Relaxed structures from a DFT study of Mg substituting for Si at the (112)[1-10] symmetric tilt grain boundary in C11b MoSi2

They can include metastable forms and reference structures, such as a clean host or a free molecule. Learned potentials proposed many of the starting structures, and made any amorphous part.

A periodic cell (MgMo27Si53), relaxed in r2SCAN:
81
Lattice="9.6053 0 0 0 9.6053 0 4.8027 4.8027 11.7272" pbc="T T T"
Si 1.603 1.606 1.27
Si 4.801 1.588 1.298
Si 7.999 1.606 1.27
Si 1.585 4.804 1.298
Si 4.801 4.804 1.288
Si 8.017 4.804 1.298
Si 1.603 8.002 1.27
Si 4.801 8.02 1.298
Si 7.999 8.002 1.27
Si 3.204 3.207 2.619
Si 6.398 3.207 2.619
Si 9.604 3.16 2.629
Si 3.204 6.401 2.619
Si 6.398 6.401 2.619
Si 9.603 6.448 2.629
Si 3.157 9.606 2.629
Si 6.445 9.607 2.629
Mg 9.603 9.607 2.587
Mo 4.801 4.804 3.909
Mo 8.006 4.804 3.908
Mo 11.201 4.804 3.908
Mo 4.801 8.009 3.908
Mo 4.801 11.204 3.908
Mo 1.645 1.648 3.957
Mo 7.956 1.648 3.957
Mo 1.645 7.959 3.957
Mo 7.956 7.959 3.957
Si 3.196 3.2 5.201
Si 6.405 3.199 5.201
Si 9.604 3.205 5.207
Si 3.197 6.408 5.201
Si 6.405 6.408 5.201
Si 9.604 6.403 5.207
Si 3.202 9.606 5.207
Si 6.4 9.607 5.207
Si 9.603 9.606 5.176
Si 4.801 4.804 6.529
Si 8.002 4.803 6.53
Si 11.206 4.804 6.53
Si 4.801 8.004 6.53
Si 8.002 8.005 6.53
Si 11.205 8.005 6.53
Si 4.801 11.209 6.53
Si 8.002 11.208 6.53
Si 11.205 11.207 6.53
Mo 6.401 3.204 7.818
Mo 9.604 3.205 7.827
Mo 12.806 3.203 7.818
Mo 6.402 6.404 7.818
Mo 9.604 6.403 7.827
Mo 12.806 6.404 7.818
Mo 6.4 9.607 7.827
Mo 9.604 9.607 7.81
Mo 12.807 9.606 7.827
Si 4.801 4.804 9.103
Si 8.004 4.804 9.107
Si 11.204 4.804 9.107
Si 4.801 8.006 9.107
Si 8.001 8.005 9.105
Si 11.206 8.005 9.105
Si 4.801 11.207 9.107
Si 8.001 11.209 9.105
Si 11.206 11.208 9.105
Si 6.401 6.404 10.429
Si 9.604 6.405 10.438
Si 12.806 6.404 10.429
Si 6.402 9.607 10.438
Si 9.604 9.606 10.434
Si 12.806 9.606 10.438
Si 6.401 12.809 10.429
Si 9.604 12.808 10.438
Si 12.806 12.809 10.429
Mo 4.801 4.804 11.645
Mo 8.012 4.804 11.718
Mo 11.195 4.804 11.718
Mo 4.801 8.015 11.718
Mo 8.004 8.007 11.725
Mo 11.203 8.007 11.725
Mo 4.801 11.198 11.718
Mo 8.004 11.206 11.725
Mo 11.203 11.206 11.725

A periodic cell (MgMo56Si111), relaxed in r2SCAN with the first 20 atoms held:
168
Lattice="9.056 0 0 4.528 9.0347 0 0 0 28.2001" pbc="T T T"
Mo 1.132 0.516 0
Mo 5.66 0.516 0
Mo 5.66 5.033 0
Mo 10.188 5.033 0
Si 3.396 4.014 1.13
Si 7.924 4.014 1.13
Si 7.924 8.532 1.13
Si 12.452 8.532 1.13
Si 5.66 2.734 1.343
Si 10.188 2.734 1.343
Si 5.66 7.251 1.343
Si 10.188 7.251 1.343
Si 5.66 2.734 26.857
Si 10.188 2.734 26.857
Si 5.66 7.251 26.857
Si 10.188 7.251 26.857
Si 3.396 4.014 27.07
Si 7.924 4.014 27.07
Si 7.924 8.532 27.07
Si 12.452 8.532 27.07
Mo 3.395 1.692 2.197
Mo 7.924 1.692 2.197
Mo 3.395 6.21 2.197
Mo 7.924 6.21 2.197
Si 1.132 0.557 2.748
Si 5.66 0.557 2.744
Si 5.66 5.074 2.745
Si 10.188 5.074 2.744
Si 3.395 3.954 3.553
Si 7.923 3.954 3.553
Si 7.923 8.472 3.554
Si 12.452 8.472 3.554
Mo 5.659 2.818 4.083
Mo 10.187 2.817 4.085
Mo 5.659 7.335 4.084
Mo 10.187 7.335 4.084
Si 3.395 1.697 4.741
Si 7.924 1.697 4.741
Si 3.395 6.215 4.74
Si 7.923 6.215 4.74
Si 5.659 0.548 5.407
Si 1.131 0.551 5.423
Si 5.659 5.066 5.408
Si 10.187 5.065 5.406
Mo 3.395 3.948 6.079
Mo 7.923 3.947 6.079
Mo 7.922 8.466 6.08
Mo 12.452 8.466 6.08
Si 5.659 2.825 6.698
Si 10.187 2.826 6.703
Si 5.659 7.346 6.693
Si 10.187 7.344 6.699
Si 3.395 1.676 7.392
Si 7.923 1.676 7.392
Si 3.394 6.2 7.392
Si 7.924 6.2 7.393
Mo 1.131 0.558 8.023
Mo 5.659 0.553 7.995
Mo 5.659 5.072 7.998
Mo 10.187 5.074 7.993
Si 3.394 3.958 8.686
Si 7.923 3.958 8.686
Si 7.918 8.482 8.702
Si 12.455 8.482 8.702
Si 5.659 2.806 9.35
Si 10.186 2.792 9.337
Si 5.659 7.334 9.3
Si 10.187 7.32 9.344
Mo 3.4 1.683 9.994
Mo 7.918 1.683 9.994
Mo 3.397 6.207 9.988
Mo 7.92 6.207 9.989
Si 5.659 0.535 10.533
Si 10.187 5.059 10.531
Si 5.659 5.074 10.552
Si 1.131 0.583 10.736
Si 3.397 3.946 11.346
Si 7.92 3.946 11.346
Si 7.906 8.472 11.366
Si 12.467 8.472 11.365
Mo 10.187 2.878 11.842
Mo 5.659 2.798 11.877
Mo 5.658 7.256 11.855
Mo 10.187 7.317 11.883
Si 3.363 1.726 12.699
Si 7.954 1.726 12.699
Si 3.351 6.248 12.73
Si 7.967 6.248 12.73
Si 5.659 0.492 12.952
Si 5.658 4.977 12.962
Si 10.186 5.007 12.965
Mg 1.131 1.361 14.1
Mo 3.37 3.976 14.1
Mo 7.947 3.975 14.1
Si 5.659 7.88 14.1
Mo 8.061 8.427 14.1
Mo 12.312 8.427 14.1
Si 5.659 0.491 15.249
Si 5.659 4.977 15.238
Si 10.187 5.006 15.236
Si 3.364 1.725 15.501
Si 7.954 1.725 15.501
Si 3.352 6.248 15.47
Si 7.967 6.248 15.47
Mo 5.66 2.798 16.323
Mo 5.66 7.255 16.346
Mo 10.188 7.317 16.318
Mo 10.187 2.877 16.359
Si 7.908 8.471 16.835
Si 12.468 8.471 16.835
Si 3.399 3.945 16.854
Si 7.921 3.945 16.854
Si 1.132 0.582 17.464
Si 5.66 5.074 17.649
Si 5.66 0.535 17.668
Si 10.188 5.058 17.669
Mo 3.401 1.682 18.206
Mo 7.919 1.682 18.206
Mo 3.399 6.206 18.212
Mo 7.921 6.206 18.212
Si 5.66 2.805 18.851
Si 10.188 2.791 18.863
Si 5.66 7.333 18.9
Si 10.188 7.319 18.856
Si 3.396 3.957 19.514
Si 7.924 3.957 19.514
Si 7.919 8.481 19.498
Si 12.457 8.481 19.498
Mo 1.132 0.557 20.177
Mo 5.66 0.553 20.205
Mo 5.66 5.072 20.202
Mo 10.188 5.073 20.207
Si 3.396 1.676 20.808
Si 7.924 1.676 20.808
Si 3.395 6.2 20.808
Si 7.925 6.2 20.808
Si 5.66 2.824 21.502
Si 10.188 2.825 21.498
Si 5.66 7.345 21.507
Si 10.188 7.343 21.501
Mo 3.396 3.947 22.121
Mo 7.924 3.947 22.121
Mo 7.923 8.466 22.12
Mo 12.453 8.466 22.12
Si 5.66 0.547 22.793
Si 1.132 0.55 22.777
Si 5.66 5.065 22.792
Si 10.188 5.064 22.794
Si 3.396 1.697 23.459
Si 7.925 1.697 23.459
Si 3.396 6.214 23.46
Si 7.924 6.214 23.46
Mo 5.66 2.817 24.117
Mo 10.188 2.817 24.115
Mo 5.66 7.335 24.116
Mo 10.188 7.335 24.116
Si 3.396 3.953 24.647
Si 7.924 3.953 24.647
Si 7.923 8.472 24.646
Si 12.453 8.472 24.646
Si 1.132 0.557 25.452
Si 5.66 0.556 25.456
Si 5.66 5.074 25.454
Si 10.188 5.073 25.455
Mo 3.396 1.692 26.003
Mo 7.924 1.692 26.003
Mo 3.396 6.21 26.003
Mo 7.924 6.21 26.003

A periodic cell (MgMo56Si111), relaxed in r2SCAN with the first 20 atoms held:
168
Lattice="9.056 0 0 4.528 9.0347 0 0 0 28.2001" pbc="T T T"
Mo 1.132 0.516 0
Mo 5.66 0.516 0
Mo 5.66 5.033 0
Mo 10.188 5.033 0
Si 3.396 4.014 1.13
Si 7.924 4.014 1.13
Si 7.924 8.532 1.13
Si 12.452 8.532 1.13
Si 5.66 2.734 1.343
Si 10.188 2.734 1.343
Si 5.66 7.251 1.343
Si 10.188 7.251 1.343
Si 5.66 2.734 26.857
Si 10.188 2.734 26.857
Si 5.66 7.251 26.857
Si 10.188 7.251 26.857
Si 3.396 4.014 27.07
Si 7.924 4.014 27.07
Si 7.924 8.532 27.07
Si 12.452 8.532 27.07
Mo 3.396 1.694 2.195
Mo 7.924 1.694 2.195
Mo 3.396 6.211 2.194
Mo 7.924 6.211 2.195
Si 1.132 0.558 2.747
Si 5.66 0.558 2.747
Si 5.66 5.075 2.747
Si 10.188 5.075 2.747
Si 3.396 3.957 3.555
Si 7.924 3.956 3.554
Si 7.924 8.475 3.553
Si 12.452 8.475 3.552
Mo 5.659 2.82 4.083
Mo 10.189 2.82 4.083
Mo 5.66 7.338 4.082
Mo 10.187 7.338 4.082
Si 3.396 1.7 4.742
Si 7.924 1.7 4.742
Si 3.396 6.217 4.74
Si 7.924 6.216 4.741
Si 1.131 0.554 5.411
Si 5.66 0.554 5.41
Si 5.661 5.068 5.409
Si 10.186 5.068 5.409
Mo 7.923 3.95 6.076
Mo 3.396 3.953 6.082
Mo 7.923 8.468 6.078
Mo 12.451 8.471 6.072
Si 5.66 2.829 6.711
Si 10.187 2.829 6.711
Si 5.661 7.347 6.701
Si 10.186 7.347 6.701
Si 3.395 1.685 7.392
Si 7.923 1.683 7.396
Si 3.395 6.206 7.385
Si 7.923 6.199 7.392
Mo 1.132 0.561 7.997
Mo 5.659 0.561 7.997
Mo 5.668 5.08 7.996
Mo 10.178 5.079 7.996
Si 7.923 3.949 8.688
Si 3.395 3.975 8.703
Si 7.923 8.477 8.694
Si 12.451 8.479 8.68
Si 5.632 2.811 9.387
Si 10.214 2.811 9.387
Si 5.66 7.337 9.353
Si 10.187 7.337 9.353
Mo 3.395 6.273 9.949
Mo 3.395 1.619 9.972
Mo 7.923 1.684 9.985
Mo 7.923 6.198 10.003
Si 1.125 0.548 10.548
Si 5.664 0.548 10.548
Si 5.659 5.08 10.531
Si 10.187 5.08 10.531
Si 12.451 8.465 11.341
Si 7.923 3.949 11.353
Mg 3.394 3.998 11.389
Si 7.923 8.463 11.356
Mo 5.73 2.762 11.936
Mo 10.114 2.762 11.936
Mo 5.667 7.324 11.906
Mo 10.178 7.324 11.906
Si 3.394 1.783 12.75
Si 7.922 1.77 12.765
Si 3.394 6.314 12.786
Si 7.922 6.277 12.761
Si 5.605 4.983 12.947
Si 10.239 4.983 12.947
Si 1.131 0.474 12.97
Si 5.657 0.474 12.97
Mo 7.922 3.993 14.128
Mo 7.922 8.503 14.114
Mo 12.45 8.495 14.12
Mo 3.394 3.984 14.207
Si 1.13 0.487 15.235
Si 5.658 0.487 15.235
Si 5.673 5.002 15.223
Si 10.171 5.002 15.223
Si 7.922 1.772 15.441
Si 7.922 6.285 15.441
Si 3.394 1.76 15.453
Si 3.394 6.283 15.463
Mo 5.659 2.808 16.317
Mo 10.185 2.808 16.317
Mo 5.66 7.329 16.312
Mo 10.185 7.329 16.312
Si 7.922 3.947 16.849
Si 3.394 3.95 16.851
Si 7.922 8.462 16.85
Si 12.45 8.465 16.851
Si 1.13 0.55 17.66
Si 5.659 0.55 17.66
Si 5.657 5.068 17.655
Si 10.188 5.068 17.655
Mo 3.395 1.684 18.204
Mo 7.923 1.684 18.206
Mo 3.395 6.205 18.211
Mo 7.923 6.203 18.205
Si 5.658 2.807 18.849
Si 10.187 2.807 18.849
Si 5.659 7.324 18.849
Si 10.186 7.324 18.849
Si 3.395 3.957 19.515
Si 7.923 3.957 19.514
Si 7.923 8.474 19.515
Si 12.451 8.474 19.515
Mo 1.131 0.556 20.197
Mo 5.658 0.556 20.197
Mo 5.659 5.073 20.197
Mo 10.187 5.073 20.197
Si 3.395 1.678 20.808
Si 7.923 1.679 20.807
Si 3.395 6.197 20.808
Si 7.923 6.196 20.806
Si 5.659 2.826 21.5
Si 10.187 2.826 21.5
Si 5.659 7.343 21.5
Si 10.187 7.343 21.5
Mo 3.395 3.948 22.119
Mo 7.923 3.948 22.118
Mo 7.923 8.465 22.118
Mo 12.451 8.465 22.119
Si 1.131 0.547 22.792
Si 5.659 0.547 22.792
Si 5.659 5.064 22.792
Si 10.187 5.064 22.792
Si 3.395 1.697 23.459
Si 7.923 1.697 23.459
Si 3.395 6.214 23.46
Si 7.923 6.214 23.459
Mo 5.659 2.817 24.114
Mo 10.187 2.817 24.114
Mo 5.659 7.335 24.114
Mo 10.187 7.335 24.114
Si 3.395 3.954 24.647
Si 7.923 3.954 24.647
Si 7.923 8.471 24.647
Si 12.451 8.471 24.647
Si 1.132 0.556 25.457
Si 5.66 0.556 25.457
Si 5.66 5.073 25.456
Si 10.188 5.073 25.456
Mo 3.396 1.692 26.001
Mo 7.924 1.692 26.001
Mo 3.396 6.209 26.002
Mo 7.924 6.209 26.001

A periodic cell (MgMo56Si111), relaxed in r2SCAN with the first 20 atoms held:
168
Lattice="9.056 0 0 4.528 9.0347 0 0 0 28.2001" pbc="T T T"
Mo 1.132 0.516 0
Mo 5.66 0.516 0
Mo 5.66 5.033 0
Mo 10.188 5.033 0
Si 3.396 4.014 1.13
Si 7.924 4.014 1.13
Si 7.924 8.532 1.13
Si 12.452 8.532 1.13
Si 5.66 2.734 1.343
Si 10.188 2.734 1.343
Si 5.66 7.251 1.343
Si 10.188 7.251 1.343
Si 5.66 2.734 26.857
Si 10.188 2.734 26.857
Si 5.66 7.251 26.857
Si 10.188 7.251 26.857
Si 3.396 4.014 27.07
Si 7.924 4.014 27.07
Si 7.924 8.532 27.07
Si 12.452 8.532 27.07
Mo 3.396 1.692 2.195
Mo 7.924 1.692 2.195
Mo 3.396 6.21 2.195
Mo 7.924 6.21 2.195
Si 1.132 0.556 2.745
Si 5.66 0.556 2.745
Si 5.66 5.073 2.745
Si 10.188 5.073 2.745
Si 3.396 3.954 3.552
Si 7.923 3.954 3.552
Si 7.923 8.471 3.552
Si 12.451 8.471 3.552
Mo 5.66 2.817 4.081
Mo 10.187 2.817 4.081
Mo 5.66 7.334 4.081
Mo 10.187 7.334 4.081
Si 3.396 1.696 4.739
Si 7.923 1.696 4.739
Si 3.396 6.213 4.74
Si 7.923 6.214 4.739
Si 1.132 0.547 5.408
Si 5.659 0.547 5.409
Si 5.659 5.065 5.407
Si 10.188 5.065 5.407
Mo 3.395 3.948 6.073
Mo 7.923 3.947 6.074
Mo 7.923 8.463 6.075
Mo 12.451 8.463 6.076
Si 5.659 2.824 6.698
Si 10.188 2.824 6.698
Si 5.659 7.341 6.701
Si 10.187 7.341 6.701
Si 3.395 1.681 7.393
Si 7.923 1.676 7.388
Si 3.395 6.194 7.394
Si 7.923 6.196 7.391
Mo 1.128 0.549 7.996
Mo 5.662 0.549 7.996
Mo 5.662 5.076 7.995
Mo 10.184 5.076 7.995
Si 3.395 3.954 8.688
Si 7.923 3.954 8.682
Si 7.923 8.47 8.686
Si 12.451 8.47 8.684
Si 5.666 2.809 9.339
Si 10.179 2.809 9.339
Si 5.657 7.326 9.357
Si 10.188 7.326 9.356
Mo 3.395 1.69 9.932
Mo 7.923 1.666 9.969
Mo 3.395 6.186 10
Mo 7.923 6.206 9.996
Si 5.657 5.06 10.541
Si 10.189 5.06 10.541
Si 1.162 0.565 10.554
Si 5.628 0.565 10.554
Si 7.923 3.949 11.326
Si 12.451 8.459 11.326
Si 3.395 3.909 11.383
Si 7.923 8.45 11.382
Mo 5.734 2.832 11.868
Mo 10.111 2.832 11.868
Mo 5.644 7.313 11.893
Mo 10.202 7.313 11.893
Mg 3.394 1.723 12.816
Si 7.923 1.781 12.751
Si 3.395 6.287 12.767
Si 7.923 6.268 12.754
Si 1.063 0.47 12.955
Si 5.726 0.47 12.955
Si 5.642 4.995 12.967
Si 10.204 4.995 12.967
Mo 7.923 3.985 14.115
Mo 12.451 8.509 14.105
Mo 3.395 4.075 14.183
Mo 7.923 8.416 14.164
Si 1.178 0.479 15.223
Si 5.612 0.479 15.223
Si 5.662 5.01 15.241
Si 10.184 5.01 15.241
Si 7.923 1.766 15.447
Si 3.395 1.79 15.492
Si 3.396 6.297 15.454
Si 7.923 6.275 15.454
Mo 5.664 2.81 16.321
Mo 10.183 2.81 16.32
Mo 5.656 7.33 16.325
Mo 10.191 7.33 16.325
Si 7.923 3.949 16.849
Si 12.451 8.471 16.842
Si 3.395 3.964 16.852
Si 7.923 8.461 16.862
Si 1.123 0.551 17.658
Si 5.668 0.551 17.658
Si 5.659 5.072 17.662
Si 10.188 5.072 17.662
Mo 3.396 1.688 18.209
Mo 7.924 1.686 18.208
Mo 3.396 6.208 18.222
Mo 7.924 6.204 18.213
Si 5.66 2.81 18.851
Si 10.187 2.81 18.851
Si 5.659 7.327 18.856
Si 10.188 7.327 18.856
Si 3.396 3.96 19.517
Si 7.924 3.958 19.517
Si 7.924 8.478 19.517
Si 12.452 8.477 19.515
Mo 1.133 0.559 20.201
Mo 5.659 0.559 20.201
Mo 5.661 5.074 20.202
Mo 10.187 5.074 20.202
Si 3.396 1.682 20.812
Si 7.924 1.68 20.81
Si 3.396 6.2 20.811
Si 7.924 6.198 20.811
Si 5.66 2.827 21.502
Si 10.188 2.827 21.502
Si 5.66 7.345 21.503
Si 10.187 7.345 21.503
Mo 3.396 3.949 22.122
Mo 7.924 3.949 22.122
Mo 7.924 8.467 22.122
Mo 12.452 8.467 22.122
Si 1.131 0.549 22.794
Si 5.66 0.549 22.794
Si 5.66 5.066 22.795
Si 10.188 5.066 22.795
Si 3.396 1.698 23.462
Si 7.924 1.698 23.461
Si 3.396 6.216 23.462
Si 7.924 6.216 23.461
Mo 5.66 2.818 24.117
Mo 10.188 2.818 24.117
Mo 5.66 7.336 24.117
Mo 10.188 7.336 24.117
Si 3.396 3.955 24.648
Si 7.924 3.955 24.648
Si 7.924 8.472 24.648
Si 12.452 8.472 24.648
Si 1.132 0.557 25.457
Si 5.66 0.557 25.457
Si 5.66 5.074 25.457
Si 10.188 5.074 25.457
Mo 3.396 1.693 26.003
Mo 7.924 1.693 26.003
Mo 3.396 6.21 26.004
Mo 7.924 6.21 26.003

A periodic cell (MgMo56Si111), relaxed in r2SCAN with the first 20 atoms held:
168
Lattice="9.056 0 0 4.528 9.0347 0 0 0 28.2001" pbc="T T T"
Mo 1.132 0.516 0
Mo 5.66 0.516 0
Mo 5.66 5.033 0
Mo 10.188 5.033 0
Si 3.396 4.014 1.13
Si 7.924 4.014 1.13
Si 7.924 8.532 1.13
Si 12.452 8.532 1.13
Si 5.66 2.734 1.343
Si 10.188 2.734 1.343
Si 5.66 7.251 1.343
Si 10.188 7.251 1.343
Si 5.66 2.734 26.857
Si 10.188 2.734 26.857
Si 5.66 7.251 26.857
Si 10.188 7.251 26.857
Si 3.396 4.014 27.07
Si 7.924 4.014 27.07
Si 7.924 8.532 27.07
Si 12.452 8.532 27.07
Mo 3.397 1.694 2.193
Mo 7.923 1.694 2.193
Mo 3.396 6.213 2.194
Mo 7.924 6.213 2.194
Si 1.132 0.559 2.747
Si 5.66 0.559 2.749
Si 5.66 5.076 2.748
Si 10.188 5.077 2.748
Si 3.395 3.959 3.554
Si 7.924 3.959 3.554
Si 7.923 8.476 3.556
Si 12.452 8.476 3.556
Mo 5.66 2.821 4.081
Mo 10.187 2.823 4.074
Mo 5.659 7.338 4.079
Mo 10.187 7.338 4.082
Si 3.396 1.702 4.742
Si 7.923 1.702 4.742
Si 3.395 6.219 4.744
Si 7.924 6.219 4.744
Si 1.131 0.559 5.407
Si 5.659 0.552 5.412
Si 5.659 5.072 5.411
Si 10.187 5.07 5.411
Mo 3.399 3.96 6.075
Mo 7.92 3.96 6.075
Mo 7.93 8.467 6.078
Mo 12.445 8.467 6.078
Si 5.659 2.828 6.702
Si 10.187 2.832 6.702
Si 5.659 7.345 6.697
Si 10.187 7.349 6.709
Si 3.398 1.692 7.392
Si 7.92 1.692 7.392
Si 3.393 6.209 7.401
Si 7.925 6.209 7.401
Mo 1.131 0.567 7.917
Mo 5.659 0.551 7.996
Mo 5.659 5.083 8.006
Mo 10.187 5.071 8.006
Si 3.391 3.96 8.688
Si 7.927 3.96 8.688
Si 7.889 8.502 8.719
Si 12.485 8.501 8.719
Si 5.659 2.818 9.358
Si 10.187 2.792 9.374
Si 5.659 7.278 9.352
Si 10.187 7.331 9.356
Mo 3.463 1.732 9.984
Mo 7.855 1.732 9.984
Mo 3.383 6.199 10.009
Mo 7.935 6.199 10.009
Mg 1.131 0.5 10.511
Si 5.659 0.549 10.543
Si 10.187 5.055 10.544
Si 5.659 5.066 10.558
Si 3.395 3.951 11.35
Si 7.921 3.951 11.35
Si 7.923 8.458 11.382
Si 12.45 8.457 11.382
Mo 5.658 2.808 11.92
Mo 10.186 2.855 11.939
Mo 10.186 7.33 11.91
Mo 5.658 7.266 11.954
Si 3.371 1.763 12.727
Si 7.945 1.763 12.727
Si 3.393 6.278 12.768
Si 7.924 6.278 12.768
Si 1.13 0.465 12.971
Si 5.658 0.494 12.969
Si 5.658 4.99 12.979
Si 10.186 5.015 12.973
Mo 3.396 3.978 14.122
Mo 7.92 3.978 14.122
Mo 7.929 8.492 14.136
Mo 12.442 8.492 14.136
Si 1.13 0.475 15.229
Si 5.658 0.474 15.232
Si 5.658 4.995 15.239
Si 10.186 4.992 15.234
Si 3.396 1.76 15.439
Si 7.92 1.76 15.439
Si 3.392 6.275 15.448
Si 7.924 6.275 15.448
Mo 5.658 2.801 16.314
Mo 10.186 2.799 16.311
Mo 5.658 7.319 16.316
Mo 10.186 7.317 16.315
Si 3.395 3.938 16.848
Si 7.922 3.938 16.848
Si 7.922 8.457 16.851
Si 12.45 8.457 16.851
Si 1.131 0.543 17.657
Si 5.659 0.543 17.658
Si 5.659 5.06 17.661
Si 10.187 5.059 17.659
Mo 3.395 1.679 18.204
Mo 7.923 1.679 18.204
Mo 3.394 6.195 18.205
Mo 7.923 6.195 18.205
Si 5.659 2.8 18.849
Si 10.187 2.8 18.848
Si 5.659 7.318 18.85
Si 10.187 7.317 18.85
Si 3.395 3.951 19.514
Si 7.923 3.951 19.514
Si 7.923 8.468 19.515
Si 12.451 8.468 19.515
Mo 1.131 0.55 20.196
Mo 5.659 0.55 20.196
Mo 5.659 5.068 20.197
Mo 10.187 5.067 20.196
Si 3.395 1.673 20.807
Si 7.923 1.673 20.807
Si 3.395 6.191 20.807
Si 7.923 6.191 20.807
Si 5.659 2.821 21.5
Si 10.187 2.821 21.5
Si 5.659 7.338 21.5
Si 10.187 7.338 21.5
Mo 3.395 3.943 22.118
Mo 7.923 3.943 22.118
Mo 7.923 8.461 22.118
Mo 12.451 8.461 22.118
Si 1.131 0.543 22.792
Si 5.659 0.543 22.792
Si 5.659 5.061 22.793
Si 10.187 5.06 22.792
Si 3.395 1.694 23.459
Si 7.923 1.694 23.459
Si 3.395 6.211 23.459
Si 7.923 6.211 23.459
Mo 5.659 2.815 24.113
Mo 10.187 2.815 24.113
Mo 5.659 7.332 24.113
Mo 10.187 7.332 24.113
Si 3.395 3.951 24.647
Si 7.923 3.951 24.647
Si 7.923 8.469 24.647
Si 12.451 8.469 24.647
Si 1.132 0.554 25.457
Si 5.66 0.554 25.457
Si 5.66 5.072 25.457
Si 10.188 5.072 25.457
Mo 3.396 1.691 26.001
Mo 7.924 1.691 26.001
Mo 3.396 6.208 26.001
Mo 7.924 6.208 26.001

A slab (MgMo56Si111), relaxed in r2SCAN with the first 20 atoms held:
168
Lattice="9.056 0 0 4.528 9.0347 0 0 0 40.27" pbc="T T F"
Si 5.659 2.78 17.809
Si 10.187 2.78 17.809
Si 5.659 7.297 17.809
Si 10.187 7.297 17.809
Si 3.395 4.061 18.023
Si 7.923 4.061 18.023
Si 7.923 8.578 18.023
Si 12.451 8.578 18.023
Mo 1.131 0.563 19.155
Mo 5.659 0.563 19.155
Mo 5.659 5.081 19.155
Mo 10.187 5.081 19.155
Si 3.395 4.065 20.284
Si 7.923 4.065 20.284
Si 7.923 8.582 20.284
Si 12.451 8.582 20.284
Si 5.659 2.782 20.499
Si 10.187 2.782 20.499
Si 5.659 7.3 20.499
Si 10.187 7.3 20.499
Si 3.394 2.139 6.498
Si 7.923 2.139 6.498
Si 3.395 6.656 6.498
Si 7.923 6.656 6.498
Mo 5.659 2.809 7.292
Mo 10.187 2.809 7.292
Mo 5.659 7.326 7.292
Mo 10.187 7.326 7.292
Si 3.395 3.993 7.931
Si 7.923 3.993 7.931
Si 7.923 8.511 7.931
Si 12.451 8.511 7.931
Si 1.131 0.597 8.425
Si 5.659 0.597 8.425
Si 5.659 5.115 8.425
Si 10.187 5.115 8.425
Mo 3.395 1.732 9.191
Mo 7.923 1.732 9.191
Mo 3.395 6.249 9.191
Mo 7.923 6.249 9.191
Si 5.659 2.846 9.805
Si 10.187 2.846 9.805
Si 5.659 7.363 9.805
Si 10.187 7.363 9.805
Si 3.395 3.993 10.471
Si 7.923 3.993 10.471
Si 7.923 8.511 10.471
Si 12.451 8.511 10.471
Mo 1.131 0.601 11.131
Mo 5.659 0.601 11.131
Mo 5.659 5.118 11.131
Mo 10.187 5.118 11.131
Si 3.395 1.725 11.763
Si 7.923 1.725 11.763
Si 3.395 6.242 11.763
Si 7.923 6.242 11.763
Si 5.659 2.868 12.448
Si 10.187 2.868 12.448
Si 5.659 7.385 12.448
Si 10.187 7.385 12.448
Mo 3.395 3.997 13.073
Mo 7.923 3.997 13.073
Mo 7.923 8.514 13.073
Mo 12.451 8.514 13.073
Si 1.131 0.598 13.729
Si 5.659 0.598 13.729
Si 5.659 5.115 13.729
Si 10.187 5.115 13.729
Si 3.395 1.743 14.412
Si 7.923 1.743 14.412
Si 3.395 6.26 14.412
Si 7.923 6.26 14.412
Mo 5.659 2.866 15.064
Mo 10.187 2.866 15.064
Mo 5.659 7.384 15.064
Mo 10.187 7.384 15.064
Si 3.395 4.001 15.598
Si 7.923 4.001 15.598
Si 7.923 8.519 15.598
Si 12.451 8.519 15.598
Si 1.131 0.605 16.402
Si 5.659 0.605 16.402
Si 5.659 5.122 16.402
Si 10.187 5.122 16.402
Mo 3.395 1.738 16.955
Mo 7.923 1.738 16.955
Mo 3.395 6.256 16.955
Mo 7.923 6.256 16.955
Mo 3.395 1.741 21.354
Mo 7.923 1.741 21.354
Mo 3.395 6.259 21.354
Mo 7.923 6.259 21.354
Si 1.131 0.606 21.904
Si 5.659 0.606 21.903
Si 5.659 5.124 21.902
Si 10.187 5.124 21.904
Si 3.394 4.003 22.709
Si 7.923 4.003 22.709
Si 7.923 8.521 22.71
Si 12.451 8.521 22.71
Mo 5.659 2.867 23.243
Mo 10.187 2.868 23.243
Mo 5.659 7.386 23.243
Mo 10.187 7.385 23.244
Si 3.395 1.747 23.897
Si 7.923 1.747 23.897
Si 3.395 6.265 23.897
Si 7.923 6.265 23.897
Si 1.131 0.6 24.576
Si 5.659 0.599 24.573
Si 5.659 5.116 24.568
Si 10.187 5.117 24.574
Mo 3.395 4 25.236
Mo 7.923 4 25.236
Mo 7.923 8.517 25.238
Mo 12.451 8.517 25.238
Si 5.659 2.876 25.86
Si 10.187 2.876 25.861
Si 5.659 7.395 25.861
Si 10.187 7.393 25.861
Si 3.394 1.729 26.546
Si 7.923 1.729 26.546
Si 3.395 6.249 26.549
Si 7.923 6.249 26.549
Mo 1.131 0.611 27.174
Mo 5.659 0.608 27.173
Mo 5.659 5.125 27.165
Mo 10.187 5.125 27.172
Si 3.393 4.001 27.839
Si 7.925 4.001 27.839
Si 7.922 8.52 27.845
Si 12.451 8.52 27.845
Si 5.659 2.846 28.5
Si 10.187 2.853 28.501
Si 5.659 7.381 28.508
Si 10.187 7.369 28.506
Mo 3.401 1.734 29.138
Mo 7.917 1.734 29.139
Mo 3.39 6.248 29.134
Mo 7.928 6.248 29.134
Si 5.659 5.117 29.73
Si 1.131 0.616 29.817
Si 5.659 0.594 29.785
Si 10.187 5.129 29.794
Si 3.393 3.985 30.472
Si 7.924 3.986 30.472
Si 7.914 8.494 30.483
Si 12.459 8.495 30.483
Mo 5.659 7.374 31.023
Mo 5.659 2.849 31.078
Mo 10.187 2.866 31.063
Mo 10.187 7.376 31.084
Si 3.349 1.733 31.852
Si 7.969 1.734 31.852
Si 3.399 6.283 31.897
Si 7.919 6.283 31.896
Si 5.657 5.063 32.173
Si 5.659 0.587 32.323
Si 10.187 5.123 32.333
Si 1.131 0.532 32.397
Mo 3.388 3.961 32.978
Mo 7.929 3.962 32.978
Mo 7.937 8.502 32.998
Mo 12.437 8.502 32.998
Si 10.186 3.209 33.725
Si 5.659 3.418 33.844
Si 10.187 7.789 33.796
Mg 5.663 6.936 34.015
